Relaxed structures: Ir3Ag on amorphous HfO2

The learned potential PET-MAD made the oxide and the electrode by melting and quenching. DFT then relaxed the atoms toward forces of 0.1 eV/Å.

A periodic stack of oxide and electrode (Ag20Hf42Ir61O84), relaxed in r2SCAN:
207
Lattice="10.5 0 0 0 10.5 0 0 0 27.354" pbc="T T T"
Hf 0.948 1.539 0.207
Hf 7.483 1.271 0.472
O 7.586 5.384 0.499
Hf 10.161 8.73 0.475
O 9.374 2.203 0.731
O 5.622 2.414 0.936
O 8.6 10.034 1.212
O 0.854 10.216 1.151
O 10.1 4.758 1.323
O 1.22 7.724 1.297
O 6.014 10.473 1.315
O 6.695 7.49 1.624
O 3.626 9.544 1.648
O 2.146 5.357 1.733
O 5.398 4.904 1.894
O 9.38 7.534 2.008
O 1.042 2.359 2.115
O 7.584 3.435 2.399
Hf 9.594 3.289 2.642
Hf 7.199 5.614 2.616
Hf 0.575 6.226 2.617
Hf 7.897 8.79 2.635
Hf 1.956 9.119 2.716
O 3.736 1.528 2.842
Hf 5.309 3.093 2.849
Hf 4.957 10.417 3.052
O 9.082 5.237 3.603
Hf 2.056 2.257 3.768
O 1.448 7.538 3.827
O 1.246 0.213 3.869
O 6.158 1.572 3.879
O 6.473 9.452 3.936
O 0.817 4.08 3.989
O 9.161 1.898 4.103
O 3.718 3.565 4.165
O 7.452 7.065 4.185
O 3.624 9.264 4.16
O 9.06 9.39 4.293
O 6.416 4.406 4.461
Hf 10.133 0.412 5.103
Hf 7.354 2.478 5.298
O 4.471 6.31 5.363
Hf 8.367 5.817 5.524
O 0.972 2.065 5.635
Hf 3.798 8.069 5.743
Hf 7.428 9.158 5.71
Hf 4.446 4.392 5.801
O 8.828 3.828 5.984
Hf 0.531 4.108 5.953
O 10.353 6.038 6.002
O 7.942 0.62 6.097
O 5.732 2.882 6.429
O 2.474 4.351 6.427
O 5.559 8.882 6.369
O 8.467 7.612 6.636
O 2.006 7.894 6.557
O 10.377 9.791 6.797
Hf 0.107 7.795 7.214
Ag 1.968 2.13 7.746
Ag 5.638 6.257 8.13
Ag 3.123 10.142 8.057
Ag 5.185 1.603 8.19
Ag 2.569 6.063 8.15
Ag 6.231 9.395 8.491
Ag 8.19 0.869 8.598
Ir 0.331 10.408 8.83
Ir 8.21 6.446 8.903
Ag 4.24 4.098 9.017
Ir 1.67 8.405 9.586
Ir 9.495 4.226 9.7
Ir 0.118 6.457 9.686
Ir 4.105 7.909 9.695
Ir 0.236 2.05 10.046
Ir 6.89 4.339 9.956
Ir 9.072 8.837 9.979
Ir 1.558 4.199 10.117
Ir 2.948 1.936 10.199
Ir 4.527 10.412 10.384
Ir 6.711 7.778 10.6
Ir 5.63 2.198 10.878
Ir 8.24 2.343 10.896
Ir 1.83 10.404 11.034
Ir 5.002 5.934 11.083
Ir 2.483 6.405 11.053
Ir 7.064 10.392 11.13
Ir 8.355 5.891 11.443
Ir 3.721 3.756 11.768
Ir 0.326 7.902 11.8
Ag 9.735 0.318 12.05
Ag 3.897 8.635 12.271
Ir 6.322 4.214 12.547
Ir 8.353 8.443 12.517
Ag 1.228 2.077 12.743
Ag 4.026 1.219 12.918
Ir 8.84 3.713 12.962
Ag 1.5 4.65 12.976
Ir 6.919 1.626 13.132
Ir 6.246 6.999 13.061
Ir 1.766 9.862 13.506
Ir 4.233 5.502 13.641
Ir 9.842 6.134 13.559
Ir 2.04 7.213 13.645
Ir 6.055 9.579 13.564
Ir 10.27 8.572 14.47
Ir 8.359 10.33 14.462
Ir 4.457 7.86 14.869
Ir 0.151 0.747 14.961
Ag 5.323 3.217 14.956
Ag 7.534 5.125 14.968
Ag 2.51 2.624 15.113
Ir 10.423 3.972 15.054
Ir 3.714 10.344 15.141
Ir 8.399 2.387 15.272
Ag 7.54 7.841 15.366
Ir 6.2 0.661 15.608
Ir 2.674 5.606 15.701
Ir 0.182 6.395 15.985
Ir 2.019 8.261 16.029
Ir 5.209 5.812 16.216
Ir 1.828 0.304 16.913
Ir 8.464 0.339 17.022
Ir 10.404 2.116 17.117
Ir 10.171 8.742 17.111
Ir 4.196 1.379 17.223
Ir 8.898 4.153 17.248
Ir 3.873 3.889 17.325
Ir 4.177 9.187 17.305
Ir 6.766 2.464 17.419
Ir 1.319 4.241 17.354
Ir 8.622 6.698 17.632
Ir 6.18 7.735 17.827
Ir 6.689 4.992 17.988
Ir 6.205 10.438 18.103
Ag 3.509 6.59 18.288
Ir 1.939 2.114 18.684
Ag 0.636 6.428 18.761
Ir 8.287 9.048 18.828
Ir 10.411 0.248 18.876
Ag 2.025 8.887 18.936
O 6.558 5.353 19.916
O 2.708 2.376 20.569
Hf 6.572 7.31 20.567
O 0.035 6.613 20.938
O 8.329 8.532 20.896
O 4.685 7.483 21.02
O 10.054 0.034 21.097
O 7.124 1.863 21.114
O 9.089 4.076 21.056
Hf 1.591 0.725 21.226
Hf 7.149 3.925 21.272
O 1.769 9.004 21.257
O 3.586 0.167 21.373
O 6.07 9.922 21.388
O 5.068 3.383 21.611
Hf 10.343 8.438 21.582
Hf 7.996 0.083 21.849
Hf 0.2 4.822 21.778
Hf 5.268 1.259 21.898
O 2.296 5.219 21.923
Hf 3.804 8.809 22.079
Hf 3.159 3.428 22.192
O 6.968 6.097 22.227
O 0.95 2.814 22.367
O 1.317 0.341 23.25
O 8.957 1.397 23.301
O 7.323 3.832 23.294
O 3.857 1.879 23.39
O 8.047 9.368 23.433
O 6.479 0.961 23.501
O 10.499 8.29 23.548
O 0.228 5.628 23.618
O 2.64 7.972 23.668
O 4.426 6.087 23.788
O 4.83 9.205 23.795
Hf 2.34 5.857 23.903
Hf 0.137 1.916 24.04
Hf 6.396 5.573 24.063
O 2.643 3.899 24.297
Hf 7.501 2.388 24.682
O 6.504 7.557 24.745
Hf 1.447 9.436 24.741
Hf 6.622 9.725 24.72
Hf 9.707 6.982 25.028
O 9.417 3.124 25.101
O 5.62 3.621 25.121
Hf 4.322 7.677 25.229
Hf 3.907 2.519 25.372
O 8.116 5.675 25.354
O 0.533 0.651 25.677
O 5.179 0.957 25.789
O 2.701 6.42 25.835
O 3.093 9.276 25.947
O 7.711 0.584 25.968
O 0.488 8.316 26.02
O 0.08 5.781 26.333
O 5.372 6.066 26.363
O 8.612 8.125 26.44
O 5.576 8.83 26.55
O 7.451 3.1 26.678
O 0.914 3.398 26.755
O 2.89 1.379 26.929
O 3.712 3.955 26.921
Hf 9.291 4.234 26.86
Hf 6.948 7.178 26.96
Hf 2.009 5.045 27.203
Hf 4.279 10.351 27.226
Hf 5.758 4.228 27.284

A periodic stack of oxide and electrode (Ag20Hf42Ir61O84), relaxed in r2SCAN:
207
Lattice="10.5 0 0 0 10.5 0 0 0 27.1482" pbc="T T T"
O 9.897 0.381 0.084
O 7.138 1.258 0.125
O 4.209 3.722 0.088
Hf 3.135 1.96 0.283
Hf 6.368 3.105 0.641
O 1.907 5.894 0.575
Hf 5.702 10.474 0.657
O 4.194 6.421 0.762
Hf 6.051 7.142 0.805
O 4.383 8.861 0.918
O 8.293 3.869 0.972
O 9.98 5.735 1.024
O 1.466 8.609 0.952
O 7.125 8.993 1.039
O 9.563 8.491 1.341
O 2.135 0.674 1.488
O 4.884 1.724 1.539
Hf 0.008 3.808 1.613
O 7.67 6.389 1.683
O 2.142 3.267 1.767
Hf 0.196 10.243 1.799
Hf 3.617 4.821 1.904
O 5.646 4.503 2.097
Hf 0.566 7.092 2.071
O 10.396 1.878 2.386
O 5.822 10.261 2.788
O 7.064 2.528 2.875
O 5.824 7.623 2.92
Hf 8.01 8.404 2.863
O 8.838 10.361 2.895
Hf 7.408 4.744 3.093
O 0.903 5.199 3.099
Hf 4.17 8.982 3.11
O 2.447 7.768 3.207
Hf 2.16 1.679 3.348
O 3.859 2.996 3.643
Hf 5.422 1.515 3.738
O 9.211 3.788 3.711
O 3.781 5.611 3.721
O 9.933 7.75 3.703
Hf 8.753 1.64 3.808
O 1.015 10.403 3.777
O 3.659 0.362 3.9
O 7.877 6.454 4.134
O 6.135 4.752 4.73
O 1.137 2.526 4.814
Hf 0.489 4.368 4.872
O 7.442 8.818 4.85
O 7.022 1.11 4.98
O 4.396 8.284 4.979
Hf 2.832 6.942 5.088
Hf 6.047 6.936 5.13
Hf 4.222 4.236 5.302
O 9.457 0.868 5.584
O 2.249 4.979 5.641
Hf 9.146 7.26 5.611
Hf 0.658 9.999 5.692
O 1.31 8.033 5.827
O 4.669 2.301 5.976
O 9.988 5.544 6.115
O 4.487 6.085 6.206
Hf 7.728 10.213 6.344
O 9.48 9.031 6.481
O 7.36 7.039 6.613
O 2.223 0.206 6.665
O 5.748 10.184 7.086
Hf 4.068 0.803 7.189
Ag 9.255 2.07 7.804
Ag 6.469 2.664 7.813
Ag 7.46 5.239 7.769
Ag 1.759 7.743 8.073
Ag 10.359 4.789 8.262
Ag 0.658 10.335 8.685
Ir 5.749 10.12 9.283
Ir 8.346 10.129 9.279
Ir 4.163 6.004 9.393
Ir 4.198 1.836 9.598
Ir 8.239 3.801 9.81
Ir 1.624 1.851 10.133
Ir 5.555 3.905 10.193
Ir 1.211 6.23 10.209
Ir 6.643 6.214 10.179
Ir 6.883 1.626 10.344
Ir 10.064 8.46 10.3
Ir 2.849 4.081 10.403
Ir 9.532 1.586 10.526
Ir 4.946 8.194 10.479
Ir 2.269 8.65 10.633
Ir 0.203 3.896 10.829
Ir 9.24 6.136 10.849
Ir 7.591 8.433 11.26
Ir 3.241 0.396 11.441
Ir 3.29 6.531 11.682
Ir 0.62 10.379 11.652
Ir 5.789 10.351 11.928
Ir 7.442 4.583 12.086
Ir 4.233 3.014 12.254
Ir 8.468 0.207 12.474
Ir 5.848 6.732 12.592
Ag 1.604 2.301 12.834
Ir 9.326 2.88 12.81
Ag 0.679 7.777 12.772
Ir 6.629 2.152 12.977
Ag 1.327 5.139 13.014
Ir 3.79 8.731 13.053
Ir 8.552 6.851 13.244
Ir 4.009 0.99 13.834
Ir 6.887 8.85 13.769
Ir 5.697 4.444 13.943
Ir 3.77 6.097 14.121
Ir 1.703 10.07 14.135
Ir 10.15 1.1 14.471
Ir 9.381 9.12 14.48
Ir 8.443 4.566 14.617
Ir 3.341 3.515 14.671
Ir 7.619 0.6 14.929
Ir 0.389 3.553 14.973
Ir 6.723 6.565 15.148
Ir 10.281 6.667 15.181
Ir 2.14 7.745 15.154
Ir 4.839 8.453 15.376
Ir 6.311 2.733 15.74
Ir 1.953 1.521 15.801
Ir 5.203 0.441 16.023
Ir 2.035 5.273 16.117
Ir 8.854 2.57 16.272
Ir 4.747 5.037 16.392
Ir 7.266 8.941 16.374
Ir 2.955 9.725 16.545
Ag 0.216 8.953 16.925
Ir 4.016 2.549 16.983
Ir 9.94 4.841 16.983
Ir 7.389 4.772 17.054
Ir 8.641 6.995 17.368
Ir 3.542 7.202 17.377
Ir 6.045 6.955 17.611
Ir 1.266 3.198 17.692
Ag 7.263 0.999 17.905
Ag 10.251 0.898 18.038
Ir 2.566 0.996 18.308
Ag 1.008 6.585 18.292
Ag 5.139 9.529 18.535
Ag 5.858 3.37 18.84
Ag 3.285 4.732 18.817
Ag 8.593 9.329 18.815
Ag 8.958 3.159 19.048
Ag 2.319 8.86 19.193
Ag 4.533 6.995 19.971
Hf 8.603 6.477 20.107
O 7.536 4.737 20.25
O 2.767 0.965 20.335
O 0.087 7.068 20.258
Hf 1.418 2.505 20.611
O 7.717 8.102 20.688
O 5.588 10.204 20.905
O 5.17 2.749 21.084
O 1.838 4.43 21.104
O 10.159 2.176 21.339
Hf 4.337 1.014 21.673
Hf 6.422 4.205 21.839
Hf 0.991 6.278 21.817
O 9.504 5.739 22.038
Hf 7.052 9.391 22.055
O 9.143 10.137 22.136
O 3.105 6.304 22.436
O 2.561 2.285 22.483
O 6.603 6.062 22.465
O 7.942 3.334 22.735
O 3.164 9.749 22.804
Hf 8.978 1.516 22.857
O 7.019 0.811 22.985
Hf 2.913 4.199 22.971
O 1.055 7.917 22.978
O 5.501 8.428 23.152
O 4.908 4.202 23.391
O 0.996 4.946 23.591
O 8.147 8.343 23.593
Hf 9.294 4.671 23.7
Hf 3.503 7.901 23.651
Hf 10.124 9.085 23.654
O 4.639 1.181 23.765
O 0.682 0.299 24.137
O 9.924 2.814 24.222
Hf 6.732 7.064 24.171
Hf 2.933 0.367 24.483
O 7.635 5.253 24.758
Hf 6.361 1.057 24.948
O 8.633 0.654 24.957
O 2.966 4.158 25.045
O 4.882 6.641 25.018
O 2.263 6.854 25.282
Hf 4.982 4.587 25.404
O 3.192 9.116 25.384
O 9.932 5.579 25.468
O 9.928 8.623 25.549
O 6.221 2.966 25.644
Hf 10.461 1.57 25.694
Hf 1.355 5.182 25.793
O 6.476 9.757 25.832
O 1.982 1.573 25.853
O 4.43 0.84 26.302
O 7.518 7.402 26.306
Hf 8.467 9.43 26.532
O 0.372 3.364 26.824
Hf 8.391 5.615 26.821
O 6.334 5.198 26.93
Hf 2.875 7.772 27.004

A periodic stack of oxide and electrode (Ag20Hf42Ir61O84), relaxed in r2SCAN:
207
Lattice="10.5 0 0 0 10.5 0 0 0 27.0923" pbc="T T T"
O 4.997 9.748 0.03
Hf 1.135 4.557 0.111
O 5.643 4.123 0.166
Hf 1.294 0.959 0.409
O 0.734 9.508 0.408
O 6.982 6.142 0.471
O 9.4 0.924 0.643
O 9.494 7.69 0.643
O 7.522 9.483 0.634
Hf 4.848 6.063 0.68
O 3.268 7.782 0.685
Hf 7.918 4.356 0.988
Hf 1.13 7.619 1.097
Hf 3.992 3.155 1.151
O 5.659 1.659 1.272
Hf 7.677 7.719 1.508
O 2.032 3.502 1.723
O 2.645 10.395 1.808
O 9.784 3.673 1.86
O 0.876 5.799 1.869
Hf 4.292 9.288 1.915
O 5.615 7.63 2.181
O 4.458 4.948 2.309
O 0.782 1.291 2.378
Hf 9.308 1.678 2.55
O 7.579 2.996 2.61
O 7.495 5.605 2.854
O 4.168 2.542 3.116
O 0.584 8.42 3.092
O 7.78 0.514 3.213
Hf 6.051 1.769 3.319
Hf 0.826 4.245 3.281
O 5.083 10.411 3.337
O 8.181 8.126 3.451
Hf 1.442 10.251 3.508
O 3.212 8.689 3.75
O 2.317 5.58 4.082
Hf 3.927 4.295 4.209
O 9.78 2.92 4.265
O 9.912 5.427 4.29
Hf 6.452 6.906 4.264
O 10.084 0.341 4.429
Hf 8.117 4.287 4.418
Hf 10.03 7.393 4.54
O 2.068 3.175 4.593
O 6.041 3.548 4.612
O 4.703 6.166 4.883
Hf 7.899 9.845 4.92
O 2.588 0.458 5.001
Hf 2.947 7.269 5.112
O 6.207 8.719 5.194
O 6.245 0.932 5.304
Hf 4.523 10.07 5.341
O 7.571 5.912 5.485
O 1.091 7.417 5.76
O 9.046 8.441 5.844
Hf 9.629 1.784 5.97
Hf 2.582 2.123 6.188
O 8.002 3.053 6.16
O 4.064 3.566 6.194
O 3.758 8.584 6.416
O 8.467 0.35 6.564
Hf 5.87 2.622 6.569
O 4.302 1.089 6.771
O 0.787 2.046 6.992
Ag 8.751 6.011 7.821
Ag 1.073 6.25 7.874
Ag 9.591 8.751 8.077
Ag 6.689 8.183 8.211
Ag 3.85 5.62 8.339
Ag 10.179 3.581 8.434
Ag 2.788 8.557 8.526
Ag 7.748 0.519 8.678
Ag 4.978 0.094 8.794
Ir 5.348 3.32 9.242
Ir 6.575 5.384 9.264
Ir 0.567 7.806 10.173
Ir 0.875 5.108 10.347
Ir 8.647 4.727 10.437
Ir 8.38 7.466 10.397
Ir 1.246 2.355 10.486
Ir 5.53 7.165 10.53
Ir 1.544 10.274 10.539
Ir 9.07 2.05 10.604
Ir 6.365 1.72 10.737
Ir 3.275 4.072 10.681
Ir 2.921 6.787 10.679
Ir 9.391 9.9 10.682
Ir 3.665 1.479 10.877
Ir 6.62 9.468 10.878
Ir 3.966 9.269 11.032
Ir 9.98 6.314 12.168
Ir 10.286 3.66 12.313
Ir 7.673 3.304 12.434
Ir 4.553 5.746 12.416
Ir 0.121 0.996 12.462
Ag 7.215 6.092 12.46
Ir 0.485 8.818 12.547
Ir 7.93 0.651 12.598
Ir 5.009 3.113 12.606
Ir 1.973 5.452 12.739
Ir 5.309 0.319 12.767
Ir 2.297 2.771 12.844
Ir 8.316 8.562 12.786
Ir 2.63 0.082 12.933
Ir 2.907 7.939 13.051
Ir 9.019 4.884 14.282
Ir 9.194 2.17 14.414
Ir 6.286 4.593 14.443
Ir 6.566 1.961 14.511
Ir 10.128 7.311 14.544
Ir 9.63 10.019 14.513
Ir 3.902 1.757 14.641
Ir 3.623 4.439 14.551
Ir 6.917 9.814 14.592
Ir 1.004 4.053 14.77
Ag 4.915 7.05 14.76
Ir 4.133 9.676 14.847
Ir 1.138 1.376 14.957
Ir 1.562 9.14 14.996
Ir 1.972 6.528 15.156
Ag 7.503 7.206 15.169
Ir 7.819 3.623 16.385
Ir 5.185 3.232 16.452
Ir 9.819 5.764 16.614
Ir 9.232 0.603 16.733
Ir 2.544 2.787 16.685
Ir 10.302 2.958 16.735
Ir 3.459 8.153 16.792
Ir 9.745 8.474 16.817
Ir 5.825 9.256 16.827
Ir 3.62 5.566 16.941
Ir 4.225 0.778 16.951
Ir 6.157 5.592 17.048
Ir 6.744 1.2 17.094
Ag 1.434 0.009 17.407
Ir 1.402 4.831 17.758
Ir 7.999 6.89 17.992
Ir 7.886 9.465 18.133
Ag 1.345 7.569 18.312
Ag 6.466 3.516 18.919
Ag 5.412 7.551 18.891
Ag 9.246 4.455 18.995
Ag 0.862 2.294 19.061
Ag 3.441 9.581 19.079
Ag 8.559 1.575 19.224
O 1.613 0.442 20.301
Hf 1.919 5.174 20.432
O 3.835 5.359 20.417
O 0.869 6.938 20.583
O 4.424 1.894 20.679
O 9.556 8.861 20.708
Hf 1.056 9.079 21.003
O 1.701 3.27 21.248
O 6.503 3.951 21.348
Hf 5.48 5.833 21.342
O 5.177 7.869 21.34
O 8.149 1.64 21.489
Hf 2.732 1.507 21.59
O 9.879 4.748 21.671
Hf 6.102 1.902 21.851
Hf 9.608 6.936 21.945
Hf 8.578 10.13 21.906
O 6.421 10.354 21.882
O 7.517 6.171 22.151
O 2.675 9.751 22.293
Hf 4.75 9.431 22.426
O 10.463 10.439 22.646
O 2.187 5.37 22.705
O 0.633 8.028 22.735
Hf 8.12 4.248 22.779
O 8.165 8.417 22.934
O 4.41 1.086 23.051
Hf 0.868 3.88 23.167
O 4.948 5.984 23.23
O 1.981 2.133 23.509
O 6.851 2.736 23.583
O 9.628 5.957 23.765
O 9.564 3.14 23.939
Hf 6.812 7.166 23.989
Hf 1.131 9.485 24.098
O 5.37 8.746 24.181
O 7.228 5.121 24.528
Hf 3.184 5.661 24.465
O 2.603 7.666 24.603
O 4.19 3.731 24.67
Hf 3.504 1.728 24.832
O 1.51 4.516 24.995
O 2.876 10.233 25.128
O 10.314 8.469 25.176
Hf 6.096 3.592 25.268
O 8.108 0.395 25.5
O 0.245 0.464 25.498
O 5.432 1.585 25.532
Hf 9.393 2.056 25.628
Hf 9.595 6.566 25.635
O 7.894 7.682 25.557
Hf 3.976 8.553 25.736
O 4.848 6.692 25.769
O 0.984 6.549 26.514
O 7.683 2.785 26.594
Hf 9.332 9.574 26.56
O 0.48 2.688 26.67
O 9.395 4.906 26.762
Hf 6.539 0.654 26.883
O 3.035 1.896 26.857
O 3.21 4.93 27.03

A periodic stack of oxide and electrode (Ag20Hf42Ir61O84), relaxed in r2SCAN:
207
Lattice="10.5 0 0 0 10.5 0 0 0 27.1937" pbc="T T T"
Hf 2.979 9.56 0.044
Hf 0.745 1.509 0.141
Hf 8.172 9.74 0.217
Hf 5.461 1.714 0.265
Hf 5.199 6.954 0.5
O 9.533 8.079 0.51
O 1.178 5.46 0.804
O 1.881 3.005 1.047
O 4.456 3.351 1.106
O 6.649 8.67 1.198
O 1.98 0.382 1.307
O 7.056 0.865 1.335
O 1.517 8.082 1.304
O 6.623 5.691 1.393
O 4.083 8.634 1.547
O 9.04 4.885 1.564
O 10.053 2.281 1.718
O 3.807 6.119 1.798
O 4.566 0.711 1.885
O 9.371 10.103 1.979
Hf 0.418 4.105 2.1
Hf 10.246 8.302 2.498
Hf 8.537 1.345 2.727
Hf 5.702 9.721 2.675
Hf 4.073 4.29 2.8
Hf 2.91 7.604 2.986
Hf 7.681 5.242 3.152
Hf 2.991 0.932 3.253
O 2.085 4.144 3.335
O 8.681 7.079 3.273
O 7.828 3.197 3.451
O 1.003 6.872 3.488
O 2.107 9.523 3.604
O 7.256 10.478 3.828
O 10.083 4.551 3.898
O 5.638 5.112 3.866
O 4.852 8.28 3.929
O 4.228 2.618 3.988
O 4.471 0.172 4.383
O 9.455 1.383 4.509
O 3.232 6.18 4.478
O 10.011 8.951 4.478
O 1.808 1.287 4.97
Hf 1.321 5.31 4.954
Hf 8.979 3.3 5.29
O 8.083 5.32 5.264
Hf 9.07 7.165 5.304
Hf 1.05 9.968 5.419
Hf 5.403 1.857 5.621
Hf 8.178 0.001 5.7
Hf 4.737 5.438 5.718
Hf 4.623 9.039 5.823
O 0.379 3.558 6.001
O 7.541 1.985 6.061
O 7.902 8.485 6.104
O 2.875 4.48 6.241
O 0.258 6.551 6.16
O 5.578 3.757 6.338
O 2.676 9.249 6.345
O 6.048 10.385 6.347
O 5.084 7.202 6.511
Hf 2.106 2.633 6.632
O 10.015 10.425 6.654
O 3.882 1.675 6.817
Ag 7.1 8.58 8.217
Ag 1.96 10.287 8.334
Ag 6.243 3.641 8.549
Ag 0.663 5.943 8.465
Ag 8.241 5.81 8.613
Ag 9.202 0.146 8.714
Ag 3.246 4.58 8.687
Ag 4.611 0.697 8.931
Ag 5.497 6.353 9.008
Ir 1.345 2.56 9.192
Ir 9.828 3.759 9.705
Ag 0.273 8.433 9.79
Ag 2.782 7.085 10.194
Ir 6.894 10.453 10.325
Ir 5.168 8.639 10.44
Ir 0.725 0.614 10.627
Ir 7.815 7.718 10.65
Ir 8.463 1.951 10.703
Ir 3.022 9.896 10.845
Ir 4.727 4.46 10.898
Ir 1.588 4.627 10.943
Ir 9.79 6.095 10.938
Ir 3.141 2.082 11.044
Ir 5.859 2.177 10.992
Ir 7.377 4.414 10.981
Ir 9.09 9.921 11.509
Ir 5.83 6.559 12.015
Ir 9.733 3.924 12.346
Ag 1.113 8.459 12.545
Ir 6.741 9.075 12.648
Ir 3.341 5.616 12.7
Ir 3.905 8.304 12.66
Ir 4.686 0.488 12.796
Ir 1.965 0.581 12.892
Ir 10.015 1.473 12.864
Ir 9.002 7.562 12.924
Ir 4.447 3.066 13.135
Ir 1.716 3.196 13.095
Ag 7.402 2.468 13.185
Ir 0.719 5.85 13.199
Ir 7.774 5.283 13.403
Ir 9.088 9.878 14.021
Ir 5.436 5.266 14.318
Ir 5.097 9.24 14.706
Ir 6.988 7.405 14.803
Ir 3.17 1.618 14.9
Ir 3.623 7.028 14.898
Ir 2.543 9.453 14.867
Ir 5.742 1.528 15.034
Ir 0.607 0.761 15.134
Ag 10.298 3.748 15.073
Ir 3.112 4.329 15.089
Ir 9.343 6.355 15.191
Ir 8.632 1.543 15.412
Ir 7.116 3.752 15.63
Ir 0.156 8.658 15.68
Ir 1.336 6.21 15.783
Ir 7.257 9.946 15.831
Ir 4.542 2.971 16.898
Ir 4.529 5.557 16.914
Ir 4.104 10.418 16.882
Ir 5.6 7.973 16.955
Ir 7.23 5.746 17.137
Ir 8.378 7.926 17.079
Ir 1.793 4.121 17.225
Ir 3.018 8.033 17.202
Ir 6.943 1.727 17.343
Ir 0.202 2.17 17.279
Ir 1.529 10.207 17.411
Ir 9.358 10.35 17.425
Ir 9.981 5.731 17.546
Ir 8.661 3.55 17.746
Ir 2.601 1.869 18.06
Ir 0.204 8.199 18.211
Ag 6.885 9.658 18.74
Ir 5.032 1.211 18.829
Ag 2.01 6.184 18.91
Ag 6.054 4.086 19.043
Ag 4.741 6.738 19.283
Ag 8.517 1.423 19.534
Ag 0.347 3.908 19.532
Hf 0.863 10.076 20.182
O 0.083 8.204 20.372
Hf 3.031 2.053 20.7
O 3.328 3.967 20.841
O 4.813 0.886 20.888
O 1.123 1.577 20.938
O 2.646 9.779 21.085
O 8.243 6.149 21.179
O 6.479 9.062 21.214
O 9.59 3.395 21.252
O 9.679 0.023 21.404
O 6.296 3.874 21.502
O 4.522 7.333 21.528
O 7.567 1.532 21.72
Hf 3.271 5.643 21.805
O 1.401 6.06 21.834
Hf 4.47 9.523 21.88
Hf 10.181 7.08 21.964
Hf 6.6 7.165 21.952
Hf 8.134 4.372 22.17
Hf 10.156 1.838 22.446
Hf 5.773 2.151 22.412
Hf 7.92 10.15 22.38
O 3.693 2.041 22.827
O 8.392 8.093 22.836
O 5.918 0.129 23.257
O 1.141 0.709 23.45
O 1.088 3.292 23.383
O 9.503 5.693 23.442
O 0.483 8.248 23.359
O 4.073 5.172 23.519
O 6.88 5.628 23.477
O 8.992 3.135 23.728
O 6.063 8 23.762
O 3.653 9.431 23.753
O 8.789 0.631 23.898
O 6.359 2.92 24.189
Hf 1.707 9.457 24.206
Hf 2.384 2.1 24.361
Hf 7.948 7.027 24.635
Hf 10.458 4.413 24.744
Hf 5.32 4.647 24.902
Hf 5.631 9.543 25.079
Hf 8.119 1.995 25.314
O 3.826 3.185 25.505
O 1.46 5.549 25.529
O 7.581 8.711 25.701
O 1.862 0.437 25.832
O 1.215 2.969 25.884
O 6.79 0.569 26.03
O 6.652 6.044 25.974
O 9.326 6.125 25.971
O 1.767 8.411 25.969
O 9.227 3.552 26.172
O 4.579 8.311 26.288
O 4.359 0.365 26.398
O 4.256 5.538 26.48
O 9.393 0.806 26.62
O 6.758 3.232 26.737
Hf 2.648 4.312 26.826
Hf 0.61 7.011 26.866
Hf 7.934 4.874 27.125
